Relaxed surfaces of In3AsSe3 (Pm)

Miller indices refer to the conventional cell with roughly a = 7.2 Å, b = 4.2 Å, c = 6.8 Å, beta = 90.3°. A slab's termination, or an adsorbate's site, needn't be the most stable one. Unless it was free, the lattice is the bulk crystal's, which may come from another functional.

A (111) slab (4 As, 12 In and 12 Se atoms), relaxed in r2SCAN+rVV10 with the first 11 atoms held:
28
Lattice="7.9886 0 0 2.1464 8.0324 0 0 0 26.3736" pbc="T T F"
Se 4.938 3.087 10.915
As 6.131 7.021 10.955
Se 1.206 3.889 11.486
Se 0.09 0.235 11.636
In 1.716 5.951 12.845
In 5.835 7.169 13.528
In 4.894 3.063 13.574
Se 2.789 1.524 14.094
As 3.982 5.457 14.135
Se 7.045 2.326 14.666
Se 8.076 6.705 14.815
As 5.862 0.651 7.619
Se 7.12 4.588 7.747
In 7.979 2.105 7.801
In 9.085 6.338 7.837
Se 3.389 5.51 8.246
Se 2.366 1.717 8.342
In 3.931 7.599 9.652
In 5.843 0.695 10.283
In 7.008 4.625 10.465
In 7.737 4.472 16.215
In 3.495 5.356 16.732
In 2.431 1.562 16.818
In 6.231 1.387 16.995
Se 2.64 7.966 17.5
Se 4.273 0.062 17.808
As 1.698 3.863 17.818
Se 5.696 4.122 17.774

A (010) slab (8 As, 24 In and 24 Se atoms), relaxed in r2SCAN+rVV10:
56
Lattice="6.83 0 0 -0.0065 14.4164 0 0 0 30.9141" pbc="T T F"
Se 2.732 2.342 6.889
Se 5.704 4.857 7.153
In 0.404 2.944 7.469
Se 2.502 5.875 8.83
As 5.835 8.674 8.911
In 6.811 6.247 9.048
In 3.319 1.142 9.073
As 5.989 1.239 9.083
Se 2.753 13.04 9.209
In 3.543 7.9 9.823
In 0.389 13.489 9.772
Se 2.595 2.621 11.2
In 6.773 2.56 11.228
Se 5.781 4.962 11.25
In 6.727 9.568 11.168
Se 2.533 9.772 11.386
Se 5.786 12.074 11.378
Se 2.638 5.92 13.227
In 3.241 1.133 13.284
As 5.893 1.269 13.325
In 0.111 6.083 13.321
As 5.88 8.485 13.399
Se 2.615 13.102 13.427
In 3.234 8.357 13.546
In 0.094 13.274 13.488
Se 2.578 2.699 15.344
In 6.785 2.523 15.425
Se 5.73 4.916 15.391
In 6.782 9.731 15.489
Se 5.727 12.125 15.523
Se 2.575 9.907 15.57
In 3.237 1.149 17.368
In 0.097 6.066 17.426
As 5.884 1.277 17.516
Se 2.618 5.894 17.487
In 3.238 8.341 17.63
As 5.89 8.477 17.589
In 0.108 13.291 17.593
Se 2.635 13.129 17.687
Se 2.536 2.564 19.528
Se 5.789 4.866 19.536
In 6.73 2.359 19.746
Se 2.592 9.83 19.714
In 6.77 9.768 19.686
Se 5.778 12.17 19.665
In 3.546 0.691 21.091
In 0.392 6.28 21.142
Se 2.756 5.832 21.705
In 3.316 8.35 21.841
As 5.985 8.448 21.831
In 6.808 13.456 21.866
As 5.839 1.466 22.003
Se 2.499 13.083 22.084
In 0.401 10.152 23.445
Se 5.701 12.065 23.761
Se 2.729 9.55 24.025

A (10-1) slab (3 As, 9 In and 9 Se atoms), relaxed in r2SCAN+rVV10 with the first 7 atoms held:
21
Lattice="4.1435 0 0 0 9.9279 0 0 0 27.6289" pbc="T T F"
Se 0 1.49 12.129
Se 0 7.62 12.88
In 2.072 5.955 12.963
In 2.072 2.166 13.662
Se 2.072 4.356 14.913
In 0 8.634 15.289
As 2.072 0.252 15.5
Se 0 6.459 6.942
Se 0 2.275 7.977
In 2.072 6.788 8.389
In 2.072 0.809 8.644
Se 2.072 8.78 10.089
In 0 3.51 10.44
As 2.072 5.027 10.483
Se 0 6.929 17.283
Se 0 2.872 17.542
In 2.072 1.276 17.932
In 2.072 7.522 18.932
In 0 4.595 19.465
Se 2.072 9.809 20.004
As 2.072 5.538 20.672

A (11-1) slab (8 As, 24 In and 24 Se atoms), relaxed in r2SCAN+rVV10 with the first 22 atoms held:
56
Lattice="8.3143 0 0 4.1353 15.4328 0 0 0 27.0586" pbc="T T F"
Se 6.448 6.449 11.405
Se 8.516 14.165 11.405
Se 1.952 6.496 11.6
Se 4.02 14.213 11.6
Se 8.39 3.135 11.886
Se 10.457 10.851 11.886
As 4.184 3.024 11.976
As 6.252 10.74 11.976
In 6.315 2.76 13.431
In 8.383 10.476 13.431
In 2.106 2.636 13.529
In 4.174 10.353 13.529
In 6.141 7.07 13.977
In 8.209 14.787 13.977
Se 6.446 0.404 14.584
Se 8.513 8.121 14.584
Se 1.949 0.451 14.78
Se 4.017 8.168 14.78
Se 2.14 4.806 15.066
Se 4.208 12.523 15.066
As 6.249 4.695 15.156
As 8.317 12.412 15.156
Se 8.047 6.185 8.114
In 3.925 11.009 8.229
Se 9.861 12 8.174
Se 5.369 13.211 8.244
Se 4.108 5.193 8.341
As 4.247 8.487 8.462
As 1.956 1.934 8.565
Se 8.447 8.482 8.613
Se 6.336 0.963 8.737
In 1.672 4.668 9.059
In 11.11 13.908 9.244
In 4.037 1.241 10.063
In 6.237 8.773 10.158
In 8.543 1.107 10.288
In 10.621 8.648 10.268
In 6.209 13.058 10.741
In 4.184 5.404 10.874
In 8.393 4.673 16.686
In 6.231 12.143 16.687
In 10.461 12.449 16.717
In 4.193 4.37 16.753
In 7.905 8.61 17.152
In 5.931 0.945 17.252
In 0.907 0.015 17.503
Se 3.803 2.144 17.909
Se 8.134 2.365 17.949
In 2.686 7.527 17.853
Se 10.085 10.072 17.926
Se 5.941 10.002 18.062
Se 4.857 6.397 18.258
Se 7.021 14.005 18.327
As 11.11 14.293 18.418
As 8.678 6.538 18.507
In 7.842 11.458 19.865
